Relaxed point defects in AgAlSnS4 (I-4)

Each is one defect in a periodic cell, named by the atoms that it adds and removes. Nearby atoms may have rearranged, and its site needn't be the most stable one. Unless it was free, the lattice is the bulk crystal's, which may come from another functional.

Al in place of one S atom (Ag8Al9S31Sn8, charge -1), relaxed in r2SCAN:
56
Lattice="-11.574 0 0 0 -11.574 0 -5.787 -5.787 10.1065" pbc="T T T"
Ag -11.574 -11.53 0.027
Ag -5.853 -5.78 0.03
Sn -3.019 -8.777 0.071
Sn -2.967 -2.905 0.051
Ag -5.924 -11.499 0.167
S -10.227 -7.135 1.007
S -1.432 -10.003 1.439
S -1.484 -4.279 1.373
S -10.164 -1.615 1.382
S -7.554 -9.949 1.516
S -4.538 -7.44 1.451
S -7.248 -4.201 1.461
S -4.394 -1.54 1.465
Al -11.389 -8.647 2.252
Al -11.621 -2.958 2.524
Al -5.829 -2.859 2.594
Al -5.977 -8.665 2.659
Al -9.456 -9.901 3.325
S -12.765 -7.328 3.545
S -12.886 -13.117 3.632
S -10.219 -4.372 3.612
S -4.612 -10.107 3.712
S -4.483 -4.277 3.694
S -7.171 -13.02 3.751
S -7.199 -7.162 3.791
Sn -11.254 -11.549 4.733
Ag -14.385 -8.715 5.001
Sn -11.514 -5.881 4.983
Ag -14.386 -14.483 5.097
Sn -5.781 -5.739 5.113
Ag -8.783 -14.487 5.189
Sn -5.831 -11.593 5.178
Ag -8.495 -8.835 5.302
S -12.868 -10.304 6.245
S -10.101 -7.189 6.45
S -4.301 -7.151 6.412
S -12.972 -4.558 6.399
S -4.269 -12.897 6.475
S -7.277 -4.474 6.549
S -10.238 -12.963 6.555
S -7.145 -10.365 6.786
Al -14.283 -11.541 7.419
Al -14.425 -5.843 7.532
Al -8.797 -11.678 7.65
Al -8.75 -5.821 7.621
S -15.777 -15.972 8.617
S -13.026 -13.049 8.57
S -15.614 -10.073 8.554
S -10.141 -16.003 8.726
S -10.072 -10.119 8.724
S -13.092 -7.204 8.741
S -7.486 -13.066 8.811
S -7.413 -7.231 8.772
Ag -5.898 -11.293 9.772
Sn -14.533 -14.352 9.913
Sn -14.429 -8.677 10.099

Al in place of one S atom (Ag8Al9S31Sn8, charge -3), relaxed in r2SCAN:
56
Lattice="-11.574 0 0 0 -11.574 0 -5.787 -5.787 10.1065" pbc="T T T"
Sn -2.753 -9.095 0.029
Ag -5.755 -5.813 0.031
Sn -9.161 -2.961 0.032
Sn -2.814 -2.856 0.041
Ag -11.553 -11.533 0.181
S -9.991 -7.006 1.231
S -7.236 -9.997 1.322
S -4.345 -7.483 1.272
S -7.255 -4.229 1.278
S -1.156 -3.992 1.366
S -4.358 -1.581 1.395
S -10.024 -12.625 2.054
S -12.243 -9.979 2.174
Al -5.839 -2.981 2.399
Al -5.769 -8.666 2.46
Al -11.068 -8.203 2.796
Al -11.56 -2.601 2.753
Al -10.356 -10.702 3.208
S -4.488 -4.455 3.482
S -7.051 -13.097 3.645
S -4.469 -10.094 3.662
S -7.13 -7.333 3.668
S -12.745 -7.016 3.736
S -10.237 -4.156 3.783
S -13.082 -13.129 3.951
Ag -9.168 -8.894 4.462
Sn -5.805 -11.568 5.048
Ag -14.301 -8.691 5.036
Sn -5.802 -5.823 4.975
Ag -3.062 -3.198 5.071
Ag -8.681 -14.257 5.242
Sn -11.512 -5.61 5.242
Sn -11.547 -11.677 5.269
S -7.573 -10.316 6.15
S -4.38 -13.01 6.344
S -9.973 -7.176 6.285
S -4.29 -7.08 6.364
S -7.201 -4.486 6.415
S -13.023 -10.265 6.573
S -13.078 -4.404 6.615
S -10.264 -13.059 6.819
Al -14.596 -11.592 7.465
Al -8.681 -5.804 7.53
Al -8.686 -11.667 7.622
Al -14.5 -5.817 7.658
S -16.038 -10.135 8.185
S -10.15 -16.016 8.429
S -13.212 -12.959 8.635
S -15.845 -15.899 8.745
S -7.369 -13.055 8.685
S -9.903 -10.097 8.747
S -13.309 -7.311 8.745
S -7.306 -7.091 8.803
Ag -5.824 -11.47 9.824
Ag -11.581 -5.893 9.929
Sn -14.473 -14.39 10.072

Al in place of one S atom (Ag8Al9S31Sn8, charge +2, atomic moments summing to 0.5 μB), loosely relaxed in r2SCAN:
56
Lattice="-11.574 0 0 0 -11.574 0 -5.787 -5.787 10.1065" pbc="T T T"
Ag -0.09 -11.522 0.017
Ag -5.848 -5.752 0.008
Sn -2.89 -2.878 0.032
Ag -5.843 -0.092 0.032
Ag -11.534 -5.916 0.142
S -1.461 -9.876 1.416
S -4.516 -7.474 1.364
S -7.299 -4.201 1.409
S -1.321 -4.126 1.383
S -10.017 -1.489 1.38
S -7.408 -10.134 1.465
S -4.336 -1.535 1.458
S -9.957 -7.341 1.566
Al -12.007 -8.018 2.014
Al -5.792 -2.911 2.453
Al -5.875 -8.743 2.624
Al -11.577 -2.791 2.632
Al -8.841 -11.631 2.853
S -7.172 -7.197 3.61
S -10.211 -4.305 3.616
S -7.141 -13.047 3.738
S -12.767 -12.86 3.69
S -4.5 -10.148 3.687
S -13.065 -7.094 3.696
S -4.49 -4.27 3.671
Sn -11.209 -11.244 4.875
Ag -14.347 -14.374 4.958
Sn -11.585 -5.705 5.03
Sn -5.817 -5.748 5.04
Ag -8.866 -14.436 5.247
Sn -5.747 -11.545 5.186
Ag -14.431 -8.783 5.176
Ag -8.399 -8.463 5.359
S -10.224 -7.161 6.425
S -4.373 -7.109 6.411
S -4.324 -12.963 6.475
S -12.962 -10.27 6.515
S -7.298 -10.303 6.53
S -7.311 -4.476 6.458
S -13.032 -4.405 6.454
S -10.253 -12.862 6.57
Al -14.405 -11.605 7.535
Al -14.5 -5.767 7.495
Al -8.752 -5.835 7.55
Al -8.767 -11.627 7.666
S -13.148 -7.204 8.606
S -10.138 -15.993 8.651
S -15.879 -15.936 8.652
S -13.12 -13.097 8.713
S -15.83 -10.24 8.699
S -7.382 -7.202 8.714
S -7.407 -13.032 8.822
S -10.026 -10.094 8.757
Sn -14.415 -8.738 9.939
Sn -14.565 -14.48 10.013
Sn -8.85 -14.546 10.042

Al in place of one S atom (Ag8Al9S31Sn8, charge +4, atomic moments summing to 0.7 μB), loosely relaxed in r2SCAN:
56
Lattice="-11.574 0 0 0 -11.574 0 -5.787 -5.787 10.1065" pbc="T T T"
Ag -5.881 -11.658 0.164
Ag -11.639 -5.934 0.233
S -4.431 -7.389 1.33
S -9.944 -1.426 1.294
S -1.493 -9.865 1.426
S -7.286 -4.242 1.408
S -1.345 -4.077 1.413
S -7.383 -9.929 1.464
S -4.32 -1.544 1.46
S -10.01 -7.307 1.63
Al -7.974 -12.039 1.893
Al -12.043 -8.033 2.09
Al -5.724 -2.986 2.447
Al -11.568 -2.771 2.644
Al -5.737 -8.612 2.654
S -12.758 -12.703 3.503
S -4.444 -10.165 3.594
S -7.11 -7.132 3.61
S -10.25 -4.324 3.581
S -7.102 -13.068 3.678
S -13.126 -7.053 3.72
S -4.429 -4.291 3.694
Ag -14.349 -14.295 4.935
Sn -11.604 -5.713 5.047
Sn -5.755 -11.445 5.137
Ag -14.455 -8.791 5.114
Sn -5.76 -5.749 5.094
Ag -8.726 -3.085 5.104
Ag -8.367 -8.34 5.373
Sn -12.209 -12.482 5.914
S -9.883 -12.903 6.419
S -4.393 -12.905 6.447
S -10.235 -7.145 6.44
S -7.244 -10.19 6.506
S -4.337 -7.133 6.462
S -7.248 -4.482 6.519
S -13.037 -4.376 6.463
S -13.077 -10.256 6.618
Al -14.5 -5.739 7.51
Al -14.667 -11.458 7.636
Al -8.749 -5.833 7.563
Al -8.672 -11.526 7.676
S -15.919 -15.924 8.634
S -10.143 -16.032 8.719
S -10.029 -10.059 8.704
S -13.138 -7.161 8.688
S -7.357 -7.226 8.679
S -7.35 -13.015 8.775
S -13.292 -12.925 8.768
S -16.041 -10.091 8.785
Sn -14.403 -8.799 9.926
Sn -8.81 -14.51 10.002
Sn -14.718 -14.404 9.996
Ag -5.977 -17.242 10.067
Ag -11.574 -11.522 10.088
Sn -8.665 -8.653 10.103

Al in place of one S atom (Ag8Al9S31Sn8, charge -2, atomic moments summing to 0.7 μB), relaxed in r2SCAN:
56
Lattice="-11.574 0 0 0 -11.574 0 -5.787 -5.787 10.1065" pbc="T T T"
Sn -2.745 -9.053 0.012
Sn -2.851 -2.868 0.042
Sn -8.845 -2.848 0.018
Ag -0.077 -11.46 0.09
S -7.256 -10.003 1.317
S -4.363 -7.456 1.26
S -9.977 -7.039 1.251
S -7.253 -4.228 1.336
S -1.241 -4.064 1.374
S -4.369 -1.578 1.417
S -10.12 -1.209 1.898
S -12.209 -10.052 2.172
Al -5.785 -8.648 2.438
Al -5.824 -2.948 2.474
Al -11.038 -8.272 2.801
Al -11.652 -2.699 2.76
Al -10.303 -10.805 3.134
S -4.505 -4.439 3.542
S -4.481 -10.082 3.628
S -7.096 -13.079 3.667
S -7.15 -7.329 3.658
S -12.732 -7.067 3.696
S -10.26 -4.169 3.785
S -13.133 -13.153 3.938
Ag -9.152 -8.992 4.46
Sn -5.834 -11.519 5.024
Ag -14.322 -8.675 4.994
Sn -5.825 -5.85 4.998
Sn -11.541 -11.738 5.212
Sn -11.525 -5.656 5.215
Ag -3.152 -3.118 5.159
Ag -8.692 -14.298 5.267
S -7.546 -10.254 6.186
S -9.982 -7.205 6.265
S -4.408 -12.857 6.429
S -4.296 -7.111 6.382
S -7.208 -4.507 6.436
S -12.992 -10.243 6.496
S -13.081 -4.409 6.572
S -10.259 -13.051 6.815
Al -14.52 -11.517 7.517
Al -8.705 -5.83 7.524
Al -8.699 -11.636 7.613
Al -14.511 -5.793 7.613
S -10.135 -15.998 8.423
S -15.888 -10.067 8.492
S -13.182 -12.97 8.617
S -15.843 -15.895 8.721
S -7.364 -13.024 8.655
S -9.947 -10.078 8.724
S -13.187 -7.232 8.692
S -7.334 -7.135 8.784
Ag -5.849 -11.518 9.893
Ag -11.516 -5.803 9.998
Sn -14.471 -14.387 10.051
Ag -11.552 -11.586 10.105

Al in place of one Ag atom (Ag7Al9S32Sn8, charge +2), relaxed in r2SCAN:
56
Lattice="-11.574 0 0 0 -11.574 0 -5.787 -5.787 10.1065" pbc="T T T"
Ag -5.779 -11.57 0.009
Ag -11.564 -5.792 0.01
Ag -5.785 -5.784 0.015
Sn -8.675 -8.676 0.09
Sn -2.893 -2.901 0.085
S -1.267 -10.094 1.247
S -10.307 -1.482 1.249
S -7.232 -10.048 1.431
S -4.281 -7.395 1.392
S -10.13 -7.338 1.44
S -7.292 -4.178 1.394
S -1.437 -4.241 1.434
S -4.338 -1.533 1.425
Al -5.759 -8.706 2.523
Al -5.816 -2.864 2.523
Al -11.499 -8.709 2.58
Al -11.657 -2.862 2.58
S -7.139 -12.988 3.628
S -4.432 -10.146 3.637
S -12.885 -7.291 3.645
S -7.105 -7.226 3.574
S -4.471 -4.338 3.584
S -12.943 -12.958 3.657
S -10.21 -10.18 3.665
S -10.272 -4.275 3.657
Sn -5.786 -11.573 5.049
Ag -8.641 -8.675 5.034
Sn -11.58 -5.787 5.046
Sn -5.788 -5.788 4.989
Ag -2.93 -2.892 5.039
Ag -8.676 -14.428 5.086
Sn -11.576 -11.575 5.106
Ag -14.459 -8.722 5.088
S -4.402 -7.156 6.436
S -10.075 -7.093 6.445
S -13.087 -4.484 6.446
S -7.176 -4.422 6.438
S -10.13 -12.89 6.517
S -4.37 -12.929 6.469
S -13.017 -10.262 6.524
S -7.209 -10.219 6.465
Al -14.502 -5.868 7.518
Al -8.661 -5.704 7.515
Al -14.499 -11.604 7.58
Al -8.66 -11.539 7.577
S -10.031 -15.909 8.654
S -13.184 -13.074 8.712
S -7.323 -13.009 8.677
S -15.833 -10.122 8.668
S -9.971 -10.06 8.703
S -13.125 -7.217 8.67
S -15.883 -16.089 8.845
S -7.274 -7.043 8.847
Sn -8.687 -14.463 10.009
Sn -14.462 -8.683 10.011
Al -5.785 -5.785 10.099

Al in place of one Ag atom (Ag7Al9S32Sn8, charge +1, atomic moments summing to 0.6 μB), relaxed in r2SCAN:
56
Lattice="-11.574 0 0 0 -11.574 0 -5.787 -5.787 10.1065" pbc="T T T"
Ag -5.786 -11.568 0.032
Sn -8.645 -8.645 -0.001
Ag -11.579 -5.78 0.067
Ag -5.783 -5.797 0.079
S -1.235 -10.087 1.256
S -10.332 -1.489 1.26
S -7.225 -10.024 1.43
S -4.256 -7.417 1.435
S -7.312 -4.16 1.429
S -4.354 -1.548 1.428
S -10.09 -7.317 1.453
S -1.491 -4.254 1.46
Al -5.758 -8.727 2.531
Al -5.818 -2.845 2.53
Al -11.455 -8.69 2.564
Al -11.693 -2.884 2.565
S -7.142 -12.975 3.645
S -4.435 -10.171 3.648
S -12.86 -7.299 3.644
S -7.101 -7.238 3.581
S -10.288 -4.276 3.647
S -4.475 -4.33 3.587
S -12.954 -12.96 3.659
S -10.192 -10.18 3.666
Ag -8.692 -14.428 5.041
Ag -2.889 -8.713 5.039
Sn -5.789 -5.786 4.983
Sn -11.575 -11.573 5.093
Sn -5.79 -11.575 5.076
Ag -8.642 -8.671 5.054
Sn -11.578 -5.786 5.054
Ag -2.937 -2.893 5.053
S -4.391 -7.177 6.391
S -7.184 -4.393 6.388
S -10.141 -12.931 6.476
S -4.341 -12.903 6.496
S -13.015 -10.218 6.472
S -7.241 -10.248 6.494
S -10.052 -7.068 6.465
S -13.107 -4.505 6.462
Al -14.539 -5.885 7.532
Al -8.613 -5.685 7.528
Al -14.452 -11.561 7.583
Al -8.707 -11.584 7.586
S -10.007 -15.914 8.674
S -13.081 -12.963 8.696
S -7.323 -13.011 8.691
S -10.075 -10.185 8.695
S -15.827 -10.126 8.686
S -13.14 -7.219 8.682
S -15.931 -16.123 8.812
S -7.207 -7.002 8.815
Sn -8.667 -14.472 10.035
Sn -14.478 -8.674 10.034
Sn -8.717 -8.71 10.098
Al -5.777 -5.782 10.061

Sn in place of one S atom (Ag8Al8S31Sn9, charge -2), relaxed in r2SCAN:
56
Lattice="-11.574 0 0 0 -11.574 0 -5.787 -5.787 10.1065" pbc="T T T"
Ag -5.839 -5.752 0.005
Sn -2.854 -2.854 0.018
Ag -11.547 -11.615 0.099
Sn -9.128 -2.915 0.164
S -10.2 -7.25 1.202
S -7.212 -9.965 1.285
S -1.526 -10 1.407
S -4.388 -7.384 1.36
S -7.247 -4.216 1.373
S -1.228 -3.966 1.395
S -4.348 -1.562 1.407
S -10.067 -12.459 1.994
Al -11.55 -8.668 2.364
Al -5.819 -8.675 2.517
Al -5.81 -2.951 2.452
Al -11.528 -2.527 2.665
Sn -9.767 -10.319 3.441
S -12.846 -7.223 3.586
S -7.124 -7.196 3.61
S -4.432 -4.383 3.555
S -10.252 -4.183 3.636
S -7.067 -13.064 3.667
S -4.514 -10.092 3.697
S -13.054 -13.049 3.877
Sn -11.524 -5.758 4.971
Sn -5.761 -5.765 5.005
Sn -5.759 -11.637 5.097
Sn -11.584 -11.523 5.125
Ag -14.366 -8.705 5.075
Ag -14.473 -3.142 5.111
Ag -8.747 -14.317 5.157
Ag -8.384 -8.728 5.173
S -10.046 -7.146 6.326
S -4.3 -13.027 6.399
S -4.343 -7.121 6.397
S -7.24 -4.455 6.409
S -12.97 -4.568 6.504
S -7.198 -10.396 6.594
S -13.021 -10.234 6.587
S -10.263 -12.996 6.678
Al -14.518 -11.601 7.526
Al -8.669 -5.805 7.521
Al -8.739 -11.683 7.628
Al -14.435 -5.898 7.614
S -15.907 -10.176 8.4
S -10.072 -16.026 8.641
S -13.145 -13.024 8.64
S -15.784 -15.975 8.671
S -9.95 -10.117 8.738
S -7.325 -7.18 8.703
S -7.389 -13.072 8.76
S -13.289 -7.393 8.756
Sn -14.505 -14.425 10.014
Ag -5.843 -11.41 9.958
Ag -11.689 -5.954 10.021
Sn -8.77 -14.554 10.063

Sn in place of one S atom (Ag8Al8S31Sn9, charge -3, atomic moments summing to 0.7 μB), relaxed in r2SCAN:
56
Lattice="-11.574 0 0 0 -11.574 0 -5.787 -5.787 10.1065" pbc="T T T"
Sn -2.834 -2.857 0.009
Ag -11.543 -0.054 0.088
Sn -9.141 -2.886 0.211
S -10.248 -7.276 1.224
S -7.228 -9.97 1.279
S -4.402 -7.412 1.322
S -7.216 -4.2 1.341
S -1.553 -10.052 1.382
S -1.219 -3.924 1.414
S -4.343 -1.557 1.384
S -10.04 -12.322 1.985
Al -11.659 -8.663 2.389
Al -5.793 -2.945 2.443
Al -5.823 -8.686 2.502
Al -11.445 -2.454 2.615
S -10.134 -4.068 3.427
Sn -9.815 -10.234 3.478
S -12.956 -7.237 3.536
S -7.108 -7.206 3.606
S -4.419 -4.367 3.559
S -7.057 -13.073 3.664
S -4.514 -10.089 3.693
S -13.008 -13.048 3.869
Sn -5.75 -5.766 4.999
Sn -11.458 -5.74 4.95
Ag -8.792 -14.335 5.114
Sn -5.751 -11.643 5.083
Ag -14.347 -8.703 5.062
Ag -14.422 -3.155 5.121
Sn -11.576 -11.526 5.152
Ag -8.383 -8.705 5.211
S -4.281 -13.02 6.379
S -4.35 -7.117 6.406
S -7.273 -4.491 6.383
S -10.033 -7.293 6.476
S -7.18 -10.414 6.591
S -13.035 -10.24 6.603
S -13.006 -4.547 6.591
S -10.246 -13.009 6.694
Al -14.535 -11.596 7.547
Al -8.656 -5.894 7.511
Al -8.712 -11.701 7.633
Al -14.465 -5.857 7.63
S -15.909 -10.179 8.452
S -10.044 -16.066 8.619
S -15.853 -15.95 8.678
S -13.18 -13.028 8.664
S -7.268 -7.205 8.715
S -7.369 -13.091 8.768
S -9.922 -10.156 8.757
S -13.334 -7.371 8.775
Sn -8.769 -14.586 10.041
Sn -14.551 -14.435 10.027
Ag -5.871 -11.401 10.002
Ag -11.695 -5.946 10.002
Ag -11.631 -11.55 10.089

Sn in place of one Ag atom (Ag7Al8S32Sn9, charge +3), loosely relaxed in r2SCAN:
56
Lattice="-11.574 0 0 0 -11.574 0 -5.787 -5.787 10.1065" pbc="T T T"
Sn -11.571 -11.576 0.006
Ag -5.778 -11.571 0.044
Ag -5.786 -5.784 0.017
Sn -8.614 -8.606 0.128
Sn -2.957 -2.975 0.122
S -1.376 -10.027 1.315
S -10.195 -1.55 1.325
S -4.299 -7.361 1.417
S -10.145 -7.314 1.432
S -1.423 -4.266 1.425
S -7.272 -4.21 1.415
S -4.334 -1.539 1.444
S -7.232 -10.041 1.451
Al -5.813 -2.869 2.548
Al -11.491 -8.669 2.614
Al -5.761 -8.7 2.552
Al -11.666 -2.904 2.614
S -12.941 -12.951 3.622
S -7.145 -12.988 3.628
S -10.213 -10.19 3.63
S -4.427 -10.148 3.641
S -7.112 -7.219 3.592
S -4.463 -4.343 3.6
S -12.903 -7.275 3.655
S -10.254 -4.293 3.663
Ag -2.921 -14.453 5.031
Sn -5.788 -11.575 5.047
Ag -8.651 -8.69 5.022
Sn -5.787 -5.786 5.004
Ag -8.662 -14.438 5.093
Sn -11.577 -11.576 5.091
Ag -14.473 -8.716 5.1
Sn -11.581 -5.788 5.052
S -10.082 -7.11 6.441
S -13.068 -4.463 6.448
S -10.135 -12.896 6.498
S -4.377 -12.939 6.465
S -13.014 -10.258 6.506
S -7.207 -10.213 6.459
S -4.409 -7.154 6.468
S -7.165 -4.418 6.47
Al -14.498 -11.607 7.55
Al -8.665 -11.539 7.547
Al -14.466 -5.876 7.486
Al -8.698 -5.686 7.481
S -15.826 -10.121 8.644
S -10.055 -15.92 8.663
S -13.16 -13.057 8.69
S -7.328 -13.008 8.654
S -9.999 -10.078 8.679
S -13.103 -7.202 8.677
S -15.829 -15.984 8.774
S -7.336 -7.145 8.775
Sn -8.762 -14.392 9.969
Sn -14.387 -8.75 9.97
Ag -5.776 -11.577 10.081

Sn in place of one Ag atom (Ag7Al8S32Sn9, charge +1), relaxed in r2SCAN:
56
Lattice="-11.574 0 0 0 -11.574 0 -5.787 -5.787 10.1065" pbc="T T T"
Sn -8.584 -8.583 0.036
Ag -5.8 -5.776 0.034
Sn -2.982 -3.007 0.023
Ag -5.786 -11.578 0.068
S -7.23 -9.988 1.441
S -10.131 -7.321 1.393
S -4.364 -7.324 1.432
S -1.442 -4.26 1.397
S -10.053 -1.627 1.443
S -4.329 -1.597 1.429
S -1.555 -9.907 1.492
S -7.228 -4.239 1.452
Al -11.578 -8.615 2.549
Al -11.573 -2.938 2.532
Al -5.78 -8.671 2.569
Al -5.787 -2.898 2.567
S -12.891 -13.011 3.573
S -10.26 -10.118 3.586
S -12.936 -7.195 3.628
S -10.22 -4.358 3.624
S -7.111 -13.015 3.656
S -4.448 -10.122 3.661
S -7.106 -7.223 3.683
S -4.462 -4.341 3.688
Ag -14.451 -14.432 5.048
Sn -11.574 -11.573 5.01
Sn -11.581 -5.774 5.021
Sn -5.783 -11.569 5.061
Ag -14.487 -8.653 5.094
Ag -8.695 -8.698 5.053
Sn -5.781 -5.787 5.097
Ag -8.648 -2.928 5.066
S -10.134 -12.913 6.409
S -13.004 -10.24 6.425
S -10.204 -7.152 6.432
S -12.977 -4.421 6.44
S -4.333 -12.893 6.465
S -7.24 -10.248 6.462
S -4.33 -7.085 6.543
S -7.248 -4.503 6.539
Al -8.702 -11.587 7.541
Al -8.77 -5.834 7.544
Al -14.453 -11.557 7.55
Al -14.376 -5.766 7.553
S -15.629 -15.764 8.608
S -7.502 -7.426 8.577
S -10.032 -15.941 8.712
S -13.09 -12.968 8.678
S -7.377 -13.024 8.681
S -10.07 -10.179 8.666
S -15.773 -10.105 8.675
S -13.097 -7.222 8.712
Sn -5.827 -5.763 9.991
Sn -8.758 -14.411 10.079
Ag -5.781 -11.571 10.067
Sn -14.396 -8.725 10.082

Sn in place of one Ag atom (Ag7Al8S32Sn9, charge +2, atomic moments summing to 0.7 μB), relaxed in r2SCAN:
56
Lattice="-11.574 0 0 0 -11.574 0 -5.787 -5.787 10.1065" pbc="T T T"
Ag -5.783 -11.576 0.049
Ag -5.79 -5.783 0.019
Sn -8.599 -8.599 0.076
Sn -2.971 -2.985 0.072
S -7.229 -10.014 1.442
S -1.471 -9.951 1.4
S -10.13 -7.314 1.41
S -4.332 -7.341 1.424
S -1.438 -4.263 1.411
S -7.246 -4.23 1.432
S -10.103 -1.612 1.398
S -4.338 -1.567 1.437
Al -5.773 -8.683 2.559
Al -11.534 -8.633 2.577
Al -11.616 -2.931 2.574
Al -5.802 -2.885 2.558
S -12.911 -12.983 3.592
S -7.133 -13.002 3.641
S -10.24 -10.152 3.601
S -12.922 -7.232 3.643
S -7.113 -7.219 3.636
S -10.233 -4.332 3.65
S -4.462 -4.342 3.644
S -4.44 -10.132 3.651
Ag -2.897 -14.444 5.037
Sn -11.574 -11.575 5.047
Ag -8.675 -8.694 5.034
Sn -11.581 -5.783 5.04
Sn -5.785 -5.786 5.048
Ag -8.653 -14.47 5.087
Sn -5.787 -11.571 5.051
Ag -14.481 -8.684 5.097
S -10.144 -7.134 6.442
S -13.021 -4.442 6.446
S -10.135 -12.904 6.453
S -4.354 -12.915 6.462
S -13.008 -10.249 6.463
S -7.226 -10.23 6.459
S -4.369 -7.116 6.506
S -7.206 -4.464 6.509
Al -14.474 -11.581 7.548
Al -8.685 -11.561 7.544
Al -14.42 -5.82 7.523
Al -8.74 -5.757 7.517
S -15.726 -15.869 8.688
S -10.051 -15.921 8.685
S -13.123 -13.013 8.68
S -7.351 -13.012 8.665
S -15.801 -10.116 8.657
S -10.035 -10.124 8.672
S -7.427 -7.281 8.684
S -13.1 -7.22 8.693
Sn -8.758 -14.398 10.021
Sn -14.392 -8.745 10.026
Ag -5.779 -11.572 10.079
Sn -5.795 -5.784 10.078

Al in place of one Sn atom (Ag16Al17S64Sn15, charge -1), relaxed in r2SCAN:
112
Lattice="0 -11.574 -10.1065 -11.574 0 -10.1065 11.574 0 -10.1065" pbc="T T T"
Al 0.01 -8.749 -27.73
S 1.228 -10.213 -26.598
Sn -5.767 -11.573 -25.264
Al -0.001 -11.572 -25.27
Ag 2.84 -8.755 -25.301
Sn -0.001 -5.804 -25.273
Ag -2.81 -8.734 -25.208
S -1.354 -10.347 -23.931
S 1.461 -7.114 -23.873
S 4.339 -10.247 -23.847
Al -2.822 -11.567 -22.805
Al -8.671 -11.572 -22.739
Al -2.886 -5.787 -22.738
S -4.179 -10.155 -21.644
S 1.553 -10.106 -21.627
S 7.359 -10.116 -21.626
S -1.556 -7.224 -21.617
S 4.216 -7.233 -21.623
S 1.572 -4.344 -21.629
Ag -5.768 -11.573 -20.226
Sn -8.69 -8.685 -20.195
Sn -2.889 -8.689 -20.237
Sn 2.891 -8.691 -20.22
Ag -5.788 -5.786 -20.206
Ag 0 -5.768 -20.182
Ag 5.788 -5.787 -20.204
Sn -2.884 -2.886 -20.194
Sn 2.881 -2.89 -20.209
Ag 0 0.001 -20.187
S -7.226 -10.016 -18.813
S -1.448 -10 -18.805
S 4.344 -10.001 -18.799
S 10.109 -10.016 -18.799
S -4.338 -7.369 -18.817
S 1.458 -7.356 -18.8
S 7.236 -7.356 -18.805
S -1.422 -4.179 -18.785
S 4.339 -4.215 -18.806
S 1.468 -1.552 -18.798
Al -5.787 -8.688 -17.691
Al -0.002 -8.672 -17.691
Al 5.792 -8.678 -17.679
Al 5.783 -2.895 -17.677
Al -0.007 -2.823 -17.626
S -4.47 -10.139 -16.57
S 1.321 -10.123 -16.571
S 7.119 -10.111 -16.556
S -7.113 -7.253 -16.562
S -1.325 -7.231 -16.568
S 4.468 -7.227 -16.566
S 10.249 -7.233 -16.581
S -4.462 -4.322 -16.566
S 1.326 -4.34 -16.582
S 7.108 -4.347 -16.566
S 4.456 -1.464 -16.552
S -1.225 -1.358 -16.495
Sn 0 -11.572 -15.162
Ag -2.903 -8.682 -15.156
Sn -5.788 -5.786 -15.178
Sn -0.001 -5.767 -15.168
Ag -8.672 -2.89 -15.156
Ag -2.841 -2.813 -15.205
Sn 5.765 0.001 -15.155
Ag 2.892 -8.671 -15.148
Sn 5.787 -5.786 -15.144
Ag 8.681 -2.899 -15.145
Ag 2.806 -2.838 -15.099
S -1.45 -10.251 -13.752
S 4.345 -10.248 -13.755
S -4.349 -7.106 -13.756
S 1.433 -7.105 -13.752
S 7.254 -7.114 -13.761
S -7.226 -4.465 -13.756
S -1.464 -4.455 -13.77
S 4.319 -4.457 -13.76
S 10.139 -4.465 -13.751
S 7.228 -1.322 -13.752
S 1.35 -1.224 -13.823
S -4.341 -1.325 -13.743
Al 2.82 -0.005 -12.697
Al -8.678 -5.79 -12.642
Al -2.895 -5.782 -12.643
Al 2.885 -5.786 -12.632
Al 8.673 0 -12.631
S 1.573 -10.13 -11.516
S -1.57 -7.228 -11.524
S 4.203 -7.236 -11.509
S -4.216 -4.341 -11.516
S 1.555 -4.35 -11.511
S 7.371 -4.338 -11.506
S -7.356 -1.457 -11.522
S -1.555 -1.467 -11.523
S 4.176 -1.419 -11.539
S 10.002 -1.443 -11.517
Sn -2.88 -8.68 -10.103
Ag 0 -5.805 -10.074
Sn -2.894 -2.878 -10.113
Sn 2.885 -2.882 -10.131
Ag -0.002 0.001 -10.112
Ag 5.766 0 -10.122
S 1.423 -7.392 -8.678
S -1.46 -4.215 -8.694
S 4.334 -4.203 -8.711
S -4.345 -1.57 -8.69
S 1.444 -1.571 -8.699
S 7.223 -1.555 -8.707
Al 0.001 -2.901 -7.584
Al 5.785 -2.886 -7.587
S 1.325 -4.342 -6.462
S -1.32 -1.451 -6.462
S 4.469 -1.435 -6.465
S 1.449 -1.319 -3.646
